Relaxed point defects in KAlSiTeSe3 (P1)

Each is one defect in a periodic cell, named by the atoms that it adds and removes. Nearby atoms may have rearranged, and its site needn't be the most stable one. Unless it was free, the lattice is the bulk crystal's, which may come from another functional.

Te in place of one Si atom (Al7K7Se21Si6Te8, charge +1, atomic moments summing to 0.6 μB), loosely relaxed in r2SCAN+rVV10:
49
Lattice="0.909 -4.7236 -10.0513 0.0448 10.699 -5.0567 11.572 -6.5777 -0.188" pbc="T T T"
Se 9.949 1.042 -14.636
K 6.703 0.11 -13.967
Al 4.209 3.337 -13.876
Se 6.533 3.536 -13.326
Se 11.654 -3.029 -13.22
Se 3.358 4.301 -11.853
Se 8.411 -2.206 -11.802
Si 4.111 -2.123 -11.494
Si 5.597 4.48 -11.466
Si 10.665 -2.039 -11.403
Te 9.951 -6.253 -11.151
Te 4.681 0.309 -11.166
Te 11.363 0.34 -11.117
Se 4.797 -3.127 -9.543
Se 6.238 3.456 -9.508
Se 11.265 -3.059 -9.448
K 8.063 -4.173 -9.017
Al 5.439 -0.9 -9.029
K 2.951 2.514 -9.017
K 9.537 2.476 -9.035
Al 10.668 -7.462 -8.925
Al 12.047 -0.859 -8.905
K 1.604 -4.097 -8.829
Se 7.82 -0.648 -8.675
Se 1.427 -0.644 -8.236
Se 2.797 5.914 -8.205
Se 4.43 0.005 -7.028
Se 9.803 -6.493 -6.936
Se 11.173 0.086 -6.892
Te 6.949 0.173 -6.381
Si 0.479 0.299 -6.363
Si 1.857 6.862 -6.348
Te 6.248 -3.82 -6.052
Te 1.176 2.679 -6.013
Te 7.855 2.762 -5.894
Se 1.136 -0.737 -4.426
Se 2.552 5.854 -4.41
K 11.006 -1.799 -3.982
Se 7.726 -0.811 -3.954
Al 6.943 -5.044 -3.863
K 4.345 -1.797 -3.87
Al 1.88 1.459 -3.831
Al 8.442 1.457 -3.655
Se 9.268 -4.84 -3.338
Se 4.2 1.697 -3.291
Se 6.084 -4.124 -1.826
Se 0.969 2.345 -1.808
Si 8.326 -3.913 -1.48
Te 2.495 -1.452 -0.956

K in place of one Se atom (Al7K8Se20Si7Te7, charge +1), relaxed in r2SCAN+rVV10:
49
Lattice="0.909 -4.7236 -10.0513 0.0448 10.699 -5.0567 11.572 -6.5777 -0.188" pbc="T T T"
Al 4.198 3.309 -13.843
Se 11.617 -2.95 -13.507
Se 6.522 3.522 -13.306
Se 8.436 -2.317 -12.042
Se 3.327 4.278 -11.844
Si 10.662 -2.074 -11.618
Si 5.573 4.511 -11.472
Si 4.286 -1.927 -11.254
Te 11.289 0.332 -11.193
Te 10.037 -6.1 -11.052
K 6.792 -5.073 -10.924
Te 5.205 0.381 -10.861
Se 11.39 -3.075 -9.669
Se 9.914 -9.529 -9.557
Se 6.251 3.608 -9.475
Se 4.871 -2.942 -9.264
K 9.507 2.524 -9.056
K 1.609 -4.014 -8.859
K 3.052 2.433 -8.892
Al 0.567 5.705 -8.864
Al 10.648 -7.348 -8.849
Al 5.548 -0.748 -8.503
Se 2.873 5.88 -8.249
Se 1.384 -0.593 -8.062
K 9.371 -2.949 -7.009
Se 11.237 0.006 -6.989
Se 9.775 -6.365 -6.841
Si 6.787 0.222 -6.592
Se 4.453 0.255 -6.628
Si 12.02 -6.195 -6.408
Si 1.915 6.791 -6.385
Te 7.598 2.614 -6.225
Te 6.177 -3.787 -6.097
Te 1.19 2.767 -5.867
Se 7.635 -0.757 -4.626
Se 2.631 5.813 -4.432
Se 1.042 -0.572 -4.211
K 4.136 -1.83 -4.124
Al 8.393 1.466 -4.04
K 5.873 4.786 -4.005
Al 6.956 -4.875 -3.853
K 11.144 -1.564 -3.735
Al 1.882 1.605 -3.615
Se 9.292 -4.654 -3.338
Se 4.222 1.761 -3.082
Se 6.124 -3.889 -1.828
Se 1.119 2.664 -1.6
Si 8.386 -3.736 -1.442
Te 2.473 -1.489 -0.951

K in place of one Se atom (Al7K8Se20Si7Te7, charge +3), loosely relaxed in r2SCAN+rVV10:
49
Lattice="0.909 -4.7236 -10.0513 0.0448 10.699 -5.0567 11.572 -6.5777 -0.188" pbc="T T T"
Se 10.002 1.095 -14.492
K 6.864 0.05 -13.883
Al 4.315 3.23 -13.908
Se 11.64 -3.175 -13.289
Se 6.637 3.39 -13.293
Se 8.419 -2.388 -11.905
Se 3.407 4.126 -11.865
Si 3.971 -1.763 -11.799
Si 10.661 -2.126 -11.504
Si 5.637 4.252 -11.457
Te 11.318 0.285 -11.309
Te 9.924 -6.274 -11.168
Te 4.522 0.515 -11.18
Se 11.272 -2.983 -9.471
Se 6.235 3.197 -9.426
K 9.596 2.428 -9.217
Al 12.047 -0.748 -9.032
Al 5.959 0.598 -9.032
Al 10.727 -7.387 -8.948
K 8.182 -4.101 -8.923
K 2.833 2.642 -8.888
Se 7.997 -0.439 -8.496
Se 2.835 6.046 -8.394
Se 1.486 -0.507 -8.286
Se 4.833 0.225 -6.976
Se 11.294 0.262 -6.982
Se 9.888 -6.416 -6.924
K 3.021 -3.138 -6.892
Se 6.16 6.42 -6.783
Si 7.091 0.299 -6.487
Si 1.986 6.947 -6.471
Si 0.557 0.34 -6.377
Te 7.723 2.67 -6.016
Te 6.347 -4.104 -5.915
Te 1.232 2.714 -5.911
K 11.095 3.646 -5.827
Se 7.733 -0.813 -4.615
Se 2.639 5.812 -4.583
Se 1.299 -0.8 -4.473
K 10.918 -1.736 -4.111
Al 1.921 1.383 -3.826
Al 8.425 1.378 -3.843
Al 7.023 -5.26 -3.665
K 4.8 -1.785 -3.584
Se 9.333 -4.959 -3.202
Se 4.26 1.764 -3.14
Se 0.943 2.419 -1.808
Si 8.361 -3.95 -1.356
Te 2.749 -1.393 -0.922

K in place of one Se atom (Al7K8Se20Si7Te7, charge -1), relaxed in r2SCAN+rVV10:
49
Lattice="0.909 -4.7236 -10.0513 0.0448 10.699 -5.0567 11.572 -6.5777 -0.188" pbc="T T T"
Se 9.8 1.167 -14.678
Al 4.117 3.2 -13.856
K 6.603 -0.049 -13.796
Se 11.558 -2.918 -13.504
Se 6.448 3.413 -13.319
Se 8.379 -2.345 -11.996
Se 3.249 4.165 -11.851
Si 10.605 -2.07 -11.597
Si 5.497 4.41 -11.492
Te 11.219 0.336 -11.216
Te 9.696 -6.093 -11.082
Te 4.53 0.152 -11.055
Si 3.888 -2.362 -10.934
K 6.5 -4.66 -10.393
Se 11.361 -3.083 -9.67
Se 6.207 3.504 -9.519
Al 5.852 -1.412 -9.182
Al 12.047 -0.859 -9.054
Al 10.514 -7.35 -8.951
K 1.551 -3.995 -8.923
K 9.509 2.595 -8.907
K 3.148 2.315 -8.808
Se 8.135 -0.397 -8.451
Se 2.799 5.918 -8.352
Se 1.275 -0.591 -8.254
Se 4.825 -0.23 -7.087
Se 11.21 0.006 -6.975
Se 9.717 -6.439 -6.878
K 9.358 -3.03 -6.884
Si 6.967 0.261 -6.645
Si 11.983 -6.277 -6.519
Si 1.899 6.779 -6.424
Te 6.004 -3.848 -6.229
Te 7.392 2.718 -6.109
Te 1.176 2.662 -5.925
Se 7.717 -0.729 -4.655
Se 2.585 5.726 -4.49
Se 1.062 -0.748 -4.405
K 4.299 -1.626 -4.086
Al 8.327 1.505 -4.016
Al 6.74 -4.923 -3.942
K 11.178 -1.571 -3.557
Al 1.759 1.459 -3.615
Se 9.065 -4.621 -3.443
Se 4.032 1.571 -2.969
Se 5.926 -3.991 -1.882
Se 0.618 2.342 -1.796
Si 8.172 -3.766 -1.509
Te 2.432 -1.497 -0.927

K in place of one Se atom (Al7K8Se20Si7Te7, charge -3), relaxed in r2SCAN+rVV10:
49
Lattice="0.909 -4.7236 -10.0513 0.0448 10.699 -5.0567 11.572 -6.5777 -0.188" pbc="T T T"
Se 9.881 1.103 -14.601
K 6.781 0.157 -13.964
Al 4.052 3.287 -13.758
Se 11.664 -2.827 -13.617
Se 6.396 3.603 -13.386
Se 8.521 -2.305 -12.069
Si 10.745 -1.994 -11.694
Se 3.305 4.368 -11.732
Si 5.577 4.511 -11.467
Si 4.163 -1.854 -11.432
Te 4.631 0.588 -11.296
Te 9.842 -6.208 -11.212
Te 11.381 0.42 -11.234
Se 11.438 -3.042 -9.76
Se 4.878 -2.738 -9.465
Se 6.236 3.428 -9.542
K 1.497 -3.945 -9.077
K 8.162 -3.802 -8.999
K 9.539 2.423 -8.967
Al 10.428 -7.311 -8.915
Al 5.562 -0.274 -8.871
Al 0.538 5.739 -8.86
K 3.023 2.375 -8.73
Se 7.985 -0.547 -8.44
Se 2.843 5.914 -8.273
Se 1.153 -0.622 -8.223
Se 9.36 -6.281 -7.134
Se 11.203 0.029 -7.018
Se 6.116 6.521 -6.886
K 3.591 -1.814 -6.584
Si 6.614 -0.094 -6.503
Si 1.889 6.879 -6.414
Si 11.666 -6.674 -6.232
Te 7.203 2.473 -6.133
Te 6.288 -3.818 -5.99
Te 1.022 2.4 -5.875
Se 8.124 -0.863 -4.533
Se 2.559 5.807 -4.473
Al 8.423 1.415 -4.1
K 11.111 -1.839 -3.981
Se 2.12 -0.988 -4.033
Al 6.963 -5.11 -3.841
Al 2.126 1.305 -3.801
Se 9.28 -4.883 -3.291
Se 4.355 2.042 -3.203
K 5.316 -1.106 -2.886
Se 1.08 2.373 -1.848
Si 8.319 -3.9 -1.458
Te 2.516 -1.434 -0.816

K in place of one Se atom (Al7K8Se20Si7Te7, charge +2, atomic moments summing to 0.5 μB), relaxed in r2SCAN+rVV10:
49
Lattice="0.909 -4.7236 -10.0513 0.0448 10.699 -5.0567 11.572 -6.5777 -0.188" pbc="T T T"
Se 9.936 1.11 -14.48
K 6.76 -0.033 -13.903
Al 4.307 3.224 -13.896
Se 11.658 -3.154 -13.315
Se 6.626 3.378 -13.275
Se 8.436 -2.394 -11.934
Se 3.393 4.153 -11.874
Si 10.672 -2.116 -11.526
Si 4.111 -2.148 -11.355
Si 5.622 4.261 -11.45
Te 11.342 0.293 -11.316
Te 9.878 -6.262 -11.164
Te 4.505 0.36 -11.203
Se 11.278 -2.975 -9.49
Se 6.224 3.216 -9.431
K 9.603 2.45 -9.234
Al 5.906 0.543 -9.097
K 2.836 2.591 -8.954
Al 10.701 -7.38 -8.946
K 8.155 -4.076 -8.927
Al 0.491 5.835 -8.847
Se 7.993 -0.416 -8.537
Se 2.845 6.058 -8.401
Se 1.456 -0.494 -8.298
Se 4.851 0.233 -6.978
Se 11.301 0.267 -6.992
Se 9.878 -6.386 -6.928
K 3.038 -3.083 -6.934
Se 6.119 6.448 -6.788
Si 7.107 0.313 -6.528
Si 1.995 6.954 -6.471
Si 0.555 0.375 -6.375
Te 7.749 2.682 -6.045
Te 6.331 -4.082 -5.919
Te 1.245 2.741 -5.936
K 11.111 3.728 -5.855
Se 7.794 -0.811 -4.672
Se 2.633 5.814 -4.585
Se 1.292 -0.74 -4.482
K 11.002 -1.767 -4.004
Al 8.444 1.382 -3.876
Al 1.967 1.465 -3.789
Al 6.981 -5.247 -3.67
K 4.818 -1.646 -3.586
Se 9.29 -4.935 -3.202
Se 4.262 1.708 -3.146
Se 0.979 2.362 -1.785
Si 8.318 -3.94 -1.355
Te 2.749 -1.395 -0.912

K in place of one Se atom (Al7K8Se20Si7Te7, charge -2, atomic moments summing to 0.4 μB), relaxed in r2SCAN+rVV10:
49
Lattice="0.909 -4.7236 -10.0513 0.0448 10.699 -5.0567 11.572 -6.5777 -0.188" pbc="T T T"
Se 9.855 1.13 -14.598
K 6.755 0.195 -13.956
Al 4.026 3.296 -13.733
Se 11.646 -2.9 -13.574
Se 6.374 3.591 -13.384
Se 8.515 -2.277 -12.05
Si 10.749 -2.014 -11.662
Se 3.301 4.383 -11.709
Si 5.576 4.521 -11.472
Si 4.166 -1.875 -11.43
Te 9.82 -6.201 -11.264
Te 11.428 0.397 -11.237
Te 4.699 0.549 -11.134
Se 11.426 -3.043 -9.715
Se 6.258 3.454 -9.551
Se 4.888 -2.842 -9.47
K 1.389 -3.982 -9.133
Al 10.469 -7.291 -8.958
K 8.198 -3.864 -8.999
K 9.644 2.505 -9.029
Al 5.669 -0.536 -8.893
Al 0.552 5.737 -8.837
K 3.003 2.424 -8.707
Se 8.027 -0.539 -8.475
Se 1.205 -0.593 -8.314
Se 2.852 5.918 -8.215
Se 9.401 -6.309 -7.155
Se 11.217 0.062 -7.004
Si 6.68 0.036 -6.581
K 3.391 -2.173 -6.549
Si 1.883 6.874 -6.369
Si 11.727 -6.65 -6.302
Te 7.304 2.561 -6.174
Te 6.327 -3.813 -6.023
Te 1.027 2.441 -5.887
Se 7.936 -0.793 -4.611
Se 2.515 5.809 -4.421
Al 8.401 1.466 -4.083
K 11.004 -1.834 -4.038
Se 2.179 -0.957 -4.021
Al 6.968 -5.082 -3.849
Al 2.137 1.331 -3.82
Se 9.277 -4.842 -3.296
Se 4.36 2.079 -3.213
K 5.296 -1.054 -2.719
Se 1.09 2.396 -1.855
Se 6.053 -4.171 -1.844
Si 8.294 -3.895 -1.459
Te 2.464 -1.441 -0.792

K in place of one Te atom (Al7K8Se21Si7Te6, charge +1), loosely relaxed in r2SCAN+rVV10:
49
Lattice="0.909 -4.7236 -10.0513 0.0448 10.699 -5.0567 11.572 -6.5777 -0.188" pbc="T T T"
Se 10.046 0.988 -14.692
Al 4.198 3.222 -13.959
Se 11.491 -2.999 -13.752
Se 8.36 -2.335 -12.246
K 8.046 1.083 -11.977
Se 3.301 4.169 -11.943
Si 10.605 -2.125 -11.819
Si 5.534 4.466 -11.542
Si 4.206 -2.054 -11.406
Te 11.348 0.235 -11.264
Te 9.918 -6.271 -11.136
Te 4.829 0.355 -11.103
Se 11.242 -3.173 -9.853
Se 6.258 3.441 -9.589
Se 4.913 -2.93 -9.406
K 2.753 2.295 -9.195
Al 12.027 -1.032 -9.085
Al 10.73 -7.497 -8.994
K 8.108 -4.029 -9.033
K 1.758 -4.081 -8.855
Al 5.625 -0.678 -8.811
K 9.733 2.538 -8.46
Se 6.453 -7.087 -8.384
Se 7.957 -0.421 -8.297
Se 2.785 5.761 -8.323
Se 1.475 -0.707 -8.213
Se 11.187 -0.173 -7.011
Se 9.838 -6.598 -6.937
Se 4.875 0.317 -6.748
Si 1.852 6.703 -6.445
Si 0.509 0.192 -6.348
Si 7.164 0.41 -6.257
Te 6.147 -3.845 -6.11
Te 1.154 2.598 -6.002
K 4.807 3.623 -5.941
Se 7.67 -1.053 -4.503
Se 2.584 5.723 -4.494
Se 1.183 -0.791 -4.386
Al 8.262 1.235 -4.156
Al 6.973 -5.031 -3.952
K 10.96 -1.813 -3.98
K 4.446 -1.76 -3.884
Al 1.89 1.426 -3.761
Se 9.29 -4.843 -3.375
Se 4.21 1.648 -3.196
Se 6.112 -4.192 -1.869
Se 1.053 2.405 -1.742
Si 8.355 -3.939 -1.484
Te 2.435 -1.587 -1.038

K in place of one Te atom (Al7K8Se21Si7Te6, charge +3), relaxed in r2SCAN+rVV10:
49
Lattice="0.909 -4.7236 -10.0513 0.0448 10.699 -5.0567 11.572 -6.5777 -0.188" pbc="T T T"
Al 4.143 3.388 -14.053
Se 11.489 -3.045 -13.473
K 8.04 1.18 -12.226
Se 3.312 4.307 -11.991
Se 8.329 -2.387 -11.929
Si 5.538 4.545 -11.71
Si 10.602 -2.069 -11.569
Si 4.214 -2.11 -11.504
Te 9.889 -6.144 -11.246
Te 4.87 0.319 -11.202
Te 11.241 0.31 -11.132
Se 10.081 -9.541 -9.782
Se 6.31 3.607 -9.767
Se 11.273 -3.137 -9.65
Se 4.89 -3.06 -9.532
K 2.789 2.383 -9.354
Al 10.796 -7.367 -9.051
Al 12.004 -0.969 -8.963
Al 5.593 -0.826 -9.012
K 8.148 -4.082 -8.905
K 1.721 -3.928 -8.733
Se 6.44 -6.92 -8.553
Se 7.973 -0.817 -8.375
Se 1.519 -0.594 -8.337
K 9.885 2.65 -8.304
Se 2.761 5.888 -8.282
Se 9.881 -6.51 -7.024
Se 11.13 -0.162 -6.895
Se 4.872 0.021 -6.814
Si 6.825 -1.017 -6.48
Si 0.567 0.271 -6.438
Si 1.794 6.785 -6.406
Te 1.254 2.651 -6.071
Te 5.834 -3.624 -6.042
K 4.785 3.664 -5.953
Se 1.216 -0.774 -4.511
Se 2.665 5.848 -4.495
Se 7.749 -1.181 -4.429
Al 6.961 -4.894 -4.021
K 11.198 -1.826 -3.94
Al 1.927 1.424 -3.849
K 4.38 -1.694 -3.57
Se 9.284 -4.702 -3.537
Se 4.254 1.644 -3.29
Al 8.479 0.664 -3.129
Se 6.126 -4.152 -1.903
Se 1.068 2.37 -1.819
Si 8.364 -3.847 -1.629
Te 2.148 -1.453 -1.02

K in place of one Te atom (Al7K8Se21Si7Te6, charge -1), relaxed in r2SCAN+rVV10:
49
Lattice="0.909 -4.7236 -10.0513 0.0448 10.699 -5.0567 11.572 -6.5777 -0.188" pbc="T T T"
Se 9.927 0.99 -14.586
Al 4.256 3.191 -13.928
Se 11.419 -2.892 -13.662
Se 6.564 3.512 -13.391
Se 8.38 -2.443 -11.854
Se 3.362 4.183 -11.937
K 8.01 0.881 -11.773
Si 10.6 -2.176 -11.689
Si 5.608 4.469 -11.527
Si 4.092 -2.122 -11.393
Te 11.374 0.225 -11.189
Te 4.704 0.279 -11.177
Te 9.85 -6.291 -11.149
Se 11.429 -3.232 -9.771
Se 6.297 3.415 -9.567
Se 4.763 -3.016 -9.407
K 2.952 2.307 -9.05
Al 10.644 -7.488 -8.969
K 8.179 -4.07 -8.987
K 1.612 -4.184 -8.892
Al 5.643 -0.784 -8.913
Al 0.535 5.52 -8.878
Se 7.964 -0.773 -8.679
K 9.612 2.42 -8.422
Se 2.869 5.772 -8.327
Se 1.396 -0.695 -8.216
Se 11.262 -0.145 -7.016
Se 4.88 0.37 -6.982
Se 9.779 -6.597 -6.895
Si 7.313 0.684 -6.689
Si 12.027 -6.381 -6.525
Si 1.93 6.707 -6.455
Te 6.294 -3.833 -6.103
Te 1.106 2.602 -5.972
K 5.148 3.526 -5.781
Se 7.689 -0.638 -4.752
Se 2.62 5.707 -4.502
Se 1.13 -0.801 -4.378
Al 7.975 1.849 -4.269
K 4.569 -1.604 -4.073
K 10.792 -1.641 -4.045
Al 6.996 -5.061 -3.927
Al 1.828 1.411 -3.753
Se 9.291 -4.899 -3.278
Se 4.138 1.611 -3.174
Se 6.073 -4.183 -1.891
Se 0.939 2.376 -1.756
Si 8.302 -3.97 -1.422
Te 2.577 -1.605 -1.04

K in place of one Te atom (Al7K8Se21Si7Te6, charge -3), loosely relaxed in r2SCAN+rVV10:
49
Lattice="0.909 -4.7236 -10.0513 0.0448 10.699 -5.0567 11.572 -6.5777 -0.188" pbc="T T T"
Se 10.065 0.835 -14.289
Al 4.263 3.177 -13.932
Se 11.408 -2.918 -13.578
Se 6.564 3.503 -13.39
Se 3.337 4.141 -11.938
Se 8.366 -2.425 -11.806
K 8.036 0.902 -11.747
Si 10.597 -2.163 -11.61
Si 5.581 4.448 -11.529
Si 4.09 -2.112 -11.412
Te 4.72 0.29 -11.163
Te 9.977 -6.294 -11.056
Te 11.378 0.252 -11.101
Se 11.382 -3.228 -9.675
Se 6.269 3.403 -9.593
Se 4.762 -3.016 -9.426
K 2.887 2.27 -9.066
K 8.212 -4.143 -8.979
Al 10.677 -7.62 -8.941
Al 5.647 -0.787 -8.899
K 1.595 -4.201 -8.829
Al 0.504 5.534 -8.793
Se 7.96 -0.79 -8.641
K 9.671 2.467 -8.473
Se 2.869 5.756 -8.297
Se 1.455 -0.738 -8.171
Se 4.893 0.399 -6.983
Se 9.808 -6.654 -6.877
Se 11.256 -0.121 -6.902
Si 7.331 0.751 -6.701
Si 1.941 6.705 -6.431
Si 0.474 0.165 -6.328
Te 6.199 -3.849 -6.158
Te 1.126 2.598 -5.978
K 5.181 3.61 -5.875
Se 7.699 -0.573 -4.772
Se 2.642 5.692 -4.482
Se 1.207 -0.814 -4.363
Al 7.957 1.916 -4.236
Al 7.045 -5.045 -3.977
K 10.708 -1.748 -4.018
K 4.674 -1.63 -3.942
Al 1.845 1.411 -3.769
Se 9.371 -4.961 -3.704
Se 4.162 1.653 -3.201
Se 6.005 -4.176 -2.035
Se 0.939 2.357 -1.77
Si 8.422 -4.141 -1.447
Te 2.582 -1.579 -1.011

K in place of one Te atom (Al7K8Se21Si7Te6, charge +2, atomic moments summing to 0.5 μB), relaxed in r2SCAN+rVV10:
49
Lattice="0.909 -4.7236 -10.0513 0.0448 10.699 -5.0567 11.572 -6.5777 -0.188" pbc="T T T"
Al 4.195 3.271 -13.976
Se 11.5 -3.117 -13.458
Se 3.29 4.197 -11.959
Se 8.368 -2.392 -11.907
K 8.064 1.158 -11.949
Si 10.644 -2.111 -11.569
Si 5.519 4.487 -11.574
Si 4.198 -2.114 -11.489
Te 9.859 -6.196 -11.264
Te 4.82 0.303 -11.231
Te 11.352 0.261 -11.182
Se 9.966 -9.557 -9.719
Se 11.293 -3.168 -9.635
Se 6.258 3.449 -9.632
Se 4.885 -3 -9.49
K 2.846 2.332 -9.256
Al 10.727 -7.389 -9.034
Al 12.05 -0.997 -8.984
Al 5.594 -0.757 -8.981
K 8.124 -4.051 -8.911
K 1.73 -4.037 -8.821
Se 7.951 -0.546 -8.476
Se 6.453 -7.056 -8.407
Se 1.461 -0.646 -8.318
K 9.818 2.599 -8.301
Se 2.805 5.811 -8.291
Se 9.842 -6.502 -7.006
Se 11.189 -0.137 -6.935
Se 4.806 0.252 -6.92
Si 7.065 0.319 -6.557
Si 0.526 0.249 -6.423
Si 1.862 6.75 -6.417
Te 6.071 -3.81 -6.142
Te 1.24 2.621 -6.053
K 4.813 3.65 -5.928
Se 7.642 -0.928 -4.686
Se 1.166 -0.792 -4.486
Se 2.618 5.763 -4.491
Al 6.919 -5.015 -4.017
K 11.072 -1.892 -4.028
K 4.367 -1.781 -3.912
Al 1.916 1.397 -3.827
Se 9.247 -4.783 -3.47
Se 4.236 1.589 -3.26
Al 8.457 0.624 -3.134
Se 6.062 -4.141 -1.939
Se 1.045 2.347 -1.812
Si 8.289 -3.893 -1.606
Te 2.391 -1.531 -1.033

Al in place of one Se atom (Al8K7Se20Si7Te7, charge +1), relaxed in r2SCAN+rVV10:
49
Lattice="0.909 -4.7236 -10.0513 0.0448 10.699 -5.0567 11.572 -6.5777 -0.188" pbc="T T T"
Se 9.934 1.068 -14.598
Al 4.152 3.345 -13.897
Se 11.628 -3.026 -13.488
Se 6.488 3.495 -13.374
Se 8.401 -2.416 -12.095
Se 3.337 4.325 -11.868
Si 10.62 -2.141 -11.615
Si 5.586 4.479 -11.523
Si 4.311 -2.014 -11.319
Te 10.011 -6.25 -11.164
Te 11.211 0.269 -11.189
Te 5.198 0.314 -10.865
Se 11.258 -3.14 -9.642
Se 6.248 3.534 -9.544
K 7.953 -4.352 -9.279
Se 4.889 -3.03 -9.309
K 9.59 2.548 -9.059
Al 11.993 -0.935 -9.017
K 2.962 2.428 -9.005
Al 10.65 -7.429 -8.915
K 1.607 -4.015 -8.826
Al 5.445 -0.831 -8.534
Se 1.388 -0.619 -8.166
Se 2.727 5.891 -8.245
Al 8.594 -1.703 -7.062
Se 11.102 0.016 -6.975
Se 9.788 -6.426 -6.917
Se 4.384 0.164 -6.643
Si 6.673 0.287 -6.595
Si 12.032 -6.22 -6.497
Si 1.814 6.834 -6.375
Te 7.575 2.619 -6.245
Te 6.24 -3.808 -6.08
Te 1.175 2.739 -5.943
Se 7.635 -0.776 -4.696
Se 2.518 5.851 -4.419
Se 1.131 -0.629 -4.336
Al 8.435 1.473 -4.074
K 5.791 4.755 -4.023
Al 7.008 -4.992 -3.872
K 4.359 -1.773 -3.85
K 11.03 -1.759 -3.905
Al 1.923 1.567 -3.718
Se 9.323 -4.792 -3.326
Se 4.258 1.717 -3.145
Se 6.115 -4.072 -1.856
Se 1.151 2.579 -1.668
Si 8.363 -3.889 -1.451
Te 2.403 -1.457 -0.974

Al in place of one Se atom (Al8K7Se20Si7Te7, charge +3), loosely relaxed in r2SCAN+rVV10:
49
Lattice="0.909 -4.7236 -10.0513 0.0448 10.699 -5.0567 11.572 -6.5777 -0.188" pbc="T T T"
Al 4.199 3.388 -13.943
K 6.885 0.36 -13.773
Se 11.293 -2.884 -13.448
Se 3.354 4.512 -12.007
Se 8.252 -2.11 -11.791
Si 10.507 -1.945 -11.51
Si 5.584 4.578 -11.506
Si 4.108 -2.153 -11.383
Te 10.169 -6.248 -11.179
Te 4.747 0.302 -11.114
Te 11.252 0.431 -11.106
K 2.628 2.582 -9.601
Se 6.128 3.458 -9.568
Se 10.053 -9.597 -9.474
Se 11.123 -2.991 -9.548
Se 4.726 -3.071 -9.342
Al 5.897 -1.05 -9.33
K 8.043 -4.222 -9.091
Al 10.801 -7.411 -8.965
Al 11.991 -0.836 -8.952
K 1.52 -4.163 -8.857
K 9.337 2.346 -8.738
Se 1.843 -0.583 -8.378
Se 6.484 -7.07 -8.315
Se 2.745 5.875 -8.215
Se 7.668 -0.601 -7.961
Se 10.214 -6.298 -6.898
Se 11.115 -0.021 -6.882
Si 0.862 0.361 -6.559
Al 3.669 0.088 -6.441
Si 1.792 6.798 -6.346
Si 6.369 0.218 -6.218
Te 2.215 2.499 -6.159
Te 6.348 -3.792 -5.982
Te 6.92 2.659 -6.009
Se 1.888 -0.851 -4.802
Se 2.53 5.864 -4.38
Se 7.325 -0.664 -4.32
K 10.841 -1.89 -4.201
Al 6.993 -5.119 -3.817
Al 8.024 1.61 -3.82
Al 2.239 1.333 -3.736
K 4.627 -2.076 -3.356
Se 9.348 -4.97 -3.297
Se 4.419 1.494 -2.923
Se 1.013 2.308 -1.964
Se 6.255 -4.214 -1.706
Si 8.499 -3.941 -1.435
Te 2.315 -1.479 -1.005

Al in place of one Se atom (Al8K7Se20Si7Te7, charge -1), relaxed in r2SCAN+rVV10:
49
Lattice="0.909 -4.7236 -10.0513 0.0448 10.699 -5.0567 11.572 -6.5777 -0.188" pbc="T T T"
Se 9.968 1.047 -14.56
Al 4.193 3.326 -13.909
Se 11.481 -2.891 -13.611
Se 8.357 -2.409 -11.993
Se 3.295 4.287 -11.904
Si 10.59 -2.087 -11.66
Si 5.536 4.509 -11.479
Si 4.199 -1.941 -11.335
Te 11.222 0.307 -11.196
Te 4.921 0.455 -11.199
Te 9.927 -6.256 -11.06
Se 11.336 -3.116 -9.732
Se 6.185 3.475 -9.534
Se 4.781 -2.757 -9.29
K 8.012 -4.054 -9.008
Al 12.03 -0.914 -9.039
K 2.943 2.412 -9.029
Al 10.647 -7.441 -8.857
K 9.406 2.319 -8.868
K 1.661 -3.979 -8.835
Al 5.611 -0.44 -8.762
Se 8.052 -0.814 -8.364
Se 6.458 -7.09 -8.296
Se 2.789 5.938 -8.332
Se 1.398 -0.624 -8.125
Se 11.196 -0.04 -6.97
Se 9.776 -6.48 -6.844
Se 6.136 6.537 -6.82
Al 4.588 0.516 -6.465
Si 12.02 -6.265 -6.447
Si 6.886 -0.352 -6.406
Si 1.866 6.834 -6.438
Te 7.07 2.285 -6.147
Te 6.168 -3.814 -5.986
Te 1.117 2.709 -5.942
Se 2.627 5.833 -4.503
Se 7.975 -1.009 -4.399
Se 1.078 -0.679 -4.291
Al 8.24 1.319 -3.995
K 5.88 4.72 -3.96
K 11.106 -1.701 -3.852
Al 6.941 -5.054 -3.824
Al 1.933 1.507 -3.752
K 4.645 -1.644 -3.637
Se 9.263 -4.885 -3.258
Se 4.218 1.712 -3.129
Se 1.049 2.507 -1.743
Si 8.342 -3.922 -1.4
Te 2.439 -1.452 -0.97

Al in place of one Se atom (Al8K7Se20Si7Te7, charge -3), loosely relaxed in r2SCAN+rVV10:
49
Lattice="0.909 -4.7236 -10.0513 0.0448 10.699 -5.0567 11.572 -6.5777 -0.188" pbc="T T T"
Se 9.914 1.055 -14.713
K 6.665 0.181 -13.987
Al 4.369 3.322 -13.679
Se 11.52 -2.999 -13.422
Se 6.676 3.418 -13.054
Se 8.466 -1.975 -11.74
Se 3.529 4.368 -11.679
Si 10.743 -2.05 -11.498
Si 4.058 -1.932 -11.338
Te 10.051 -6.307 -11.181
Te 11.602 0.276 -11.173
Si 5.802 4.399 -11.107
Te 4.896 0.38 -10.956
K 7.271 -4.608 -9.903
Se 11.366 -3.218 -9.646
Se 4.55 -2.926 -9.352
Se 6.457 3.114 -9.275
K 1.55 -4.265 -9.097
K 9.601 2.417 -8.97
Al 10.684 -7.489 -8.948
Al 11.919 -1.002 -8.858
Al 5.764 -0.877 -8.774
K 3.192 2.554 -8.818
Se 1.432 -0.697 -8.181
Se 2.571 5.874 -7.947
Al 8.067 -1.17 -7.72
Se 10.267 -0.302 -7.315
Se 9.844 -6.565 -6.907
Se 4.662 0.096 -6.796
Te 7.242 -3.367 -6.553
Si 0.5 0.255 -6.317
Si 6.882 0.258 -6.153
Te 1.162 2.663 -5.989
Te 7.516 2.744 -5.952
Si 1.62 7.048 -6.047
K 4.327 -2.197 -4.351
Al 7.066 -5.081 -4.336
K 10.697 -1.661 -4.298
Se 1.198 -0.683 -4.321
Se 2.604 5.898 -4.161
Se 7.269 -0.477 -3.938
Al 1.897 1.553 -3.742
Al 8.215 1.673 -3.729
Se 9.38 -4.899 -3.46
Se 4.17 1.811 -3.107
Se 6.179 -4.143 -2.218
Se 0.918 2.583 -1.824
Si 8.375 -3.951 -1.646
Te 3.038 -1.447 -0.865
